Relaxed crystal structures

NaSbI4 (C2/m), relaxed in rev-vdW-DF2:
{"group": "C2/m", "cell": {"a": 15.784, "b": 4.369, "c": 7.768, "beta": 119.42}, "sites": [["Na", "2a", 0, 0, 0], ["Sb", "2d", 0, 0.5, 0.5], ["I", "4i", 0.1336, 0, 0.7875], ["I", "4i", 0.374, 0, 0.6917]]}

PbSnI4 (C2/m), relaxed in rev-vdW-DF2:
{"group": "C2/m", "cell": {"a": 16.071, "b": 4.532, "c": 7.851, "beta": 119.17}, "sites": [["Pb", "2a", 0, 0, 0], ["Sn", "2d", 0, 0.5, 0.5], ["I", "4i", 0.1341, 0, 0.7963], ["I", "4i", 0.365, 0, 0.6944]]}

PbHgI4 (C2/m), relaxed in rev-vdW-DF2:
{"group": "C2/m", "cell": {"a": 15.783, "b": 4.439, "c": 7.726, "beta": 118.64}, "sites": [["Pb", "2a", 0, 0, 0], ["Hg", "2d", 0, 0.5, 0.5], ["I", "4i", 0.1308, 0, 0.7816], ["I", "4i", 0.367, 0, 0.6833]]}

HgCdI4 (P-4m2), relaxed in rev-vdW-DF2:
{"group": "P-4m2", "cell": {"a": 4.414, "c": 12.57}, "sites": [["Hg", "1a", 0, 0, 0], ["Cd", "1c", 0.5, 0.5, 0.5], ["I", "2g", 0, 0.5, 0.1427], ["I", "2g", 0, 0.5, 0.6399]]}

PbSnI4 (Pmm2), relaxed in rev-vdW-DF2:
{"group": "Pmm2", "cell": {"a": 6.436, "b": 4.469, "c": 8.861}, "sites": [["Pb", "1a", 0, 0, 0.14], ["Sn", "1d", 0.5, 0.5, 0.8167], ["I", "1c", 0.5, 0, 0.105], ["I", "1b", 0, 0.5, 0.8469], ["I", "1b", 0, 0.5, 0.3808], ["I", "1c", 0.5, 0, 0.5843]]}

PbSnI4 (Pmm2), relaxed in r2SCAN+rVV10:
{"group": "Pmm2", "cell": {"a": 6.41, "b": 4.468, "c": 8.889}, "sites": [["Pb", "1a", 0, 0, 0.14], ["Sn", "1d", 0.5, 0.5, 0.8175], ["I", "1c", 0.5, 0, 0.1048], ["I", "1b", 0, 0.5, 0.8479], ["I", "1b", 0, 0.5, 0.378], ["I", "1c", 0.5, 0, 0.5884]]}

SnGeI4 (Pmm2), relaxed in rev-vdW-DF2:
{"group": "Pmm2", "cell": {"a": 6.212, "b": 4.288, "c": 8.768}, "sites": [["Ge", "1a", 0, 0, 0.14], ["Sn", "1d", 0.5, 0.5, 0.8278], ["I", "1c", 0.5, 0, 0.122], ["I", "1b", 0, 0.5, 0.864], ["I", "1b", 0, 0.5, 0.3582], ["I", "1c", 0.5, 0, 0.5834]]}

SnGeI4 (P2/c), relaxed in rev-vdW-DF2:
{"group": "P2/c", "cell": {"a": 7.546, "b": 8.683, "c": 7.576, "beta": 110.11}, "sites": [["Ge", "2e", 0, 0.1626, 0.25], ["Sn", "2f", 0.5, 0.8493, 0.25], ["I", "4g", 0.7623, 0.1308, 0.5006], ["I", "4g", 0.2407, 0.3878, 0.4804]]}

CaSnI4 (Pmm2), relaxed in rev-vdW-DF2:
{"group": "Pmm2", "cell": {"a": 6.348, "b": 4.458, "c": 8.735}, "sites": [["Ca", "1a", 0, 0, 0.14], ["Sn", "1d", 0.5, 0.5, 0.8118], ["I", "1c", 0.5, 0, 0.1008], ["I", "1b", 0, 0.5, 0.8693], ["I", "1b", 0, 0.5, 0.3704], ["I", "1c", 0.5, 0, 0.5777]]}

SnGeI4 (P21/m), relaxed in rev-vdW-DF2:
{"group": "P2_1/m", "cell": {"a": 12.384, "b": 4.292, "c": 8.764, "beta": 89.76}, "sites": [["Ge", "2e", 0.1226, 0.25, 0.1533], ["Sn", "2e", 0.626, 0.25, 0.1582], ["I", "2e", 0.367, 0.25, 0.1376], ["I", "2e", 0.88, 0.25, 0.1217], ["I", "2e", 0.1179, 0.75, 0.3731], ["I", "2e", 0.6328, 0.75, 0.4007]]}

HgZnI4 (P-4m2), relaxed in rev-vdW-DF2:
{"group": "P-4m2", "cell": {"a": 4.273, "c": 12.599}, "sites": [["Hg", "1a", 0, 0, 0], ["Zn", "1c", 0.5, 0.5, 0.5], ["I", "2g", 0, 0.5, 0.1477], ["I", "2g", 0, 0.5, 0.6256]]}

PbSnI4 (P2/m), relaxed in rev-vdW-DF2:
{"group": "P2/m", "cell": {"a": 7.014, "b": 4.531, "c": 7.85, "beta": 89.97}, "sites": [["Pb", "1a", 0, 0, 0], ["Sn", "1f", 0, 0.5, 0.5], ["I", "2m", 0.2675, 0, 0.6624], ["I", "2n", 0.729, 0.5, 0.8292]]}

PbSnI4 (Pmc21), relaxed in rev-vdW-DF2:
{"group": "Pmc2_1", "cell": {"a": 4.524, "b": 7.847, "c": 14.097}, "sites": [["Pb", "2a", 0, 0.3353, 0], ["Sn", "2b", 0.5, 0.8347, -0.0004], ["I", "2a", 0, 0.9972, 0.133], ["I", "2b", 0.5, 0.5056, 0.1351], ["I", "2a", 0, 0.6721, 0.866], ["I", "2b", 0.5, 0.1633, 0.8654]]}

PbSnI4 (P21/m), relaxed in rev-vdW-DF2:
{"group": "P2_1/m", "cell": {"a": 8.943, "b": 6.432, "c": 8.853, "beta": 89.85}, "sites": [["Pb", "2e", 0.1265, 0.25, 0.16], ["Sn", "2e", 0.6253, 0.25, 0.1632], ["I", "2e", 0.1214, 0.75, 0.1289], ["I", "2e", 0.626, 0.75, 0.1301], ["I", "2e", 0.3821, 0.25, 0.3979], ["I", "2e", 0.8679, 0.25, 0.3985]]}
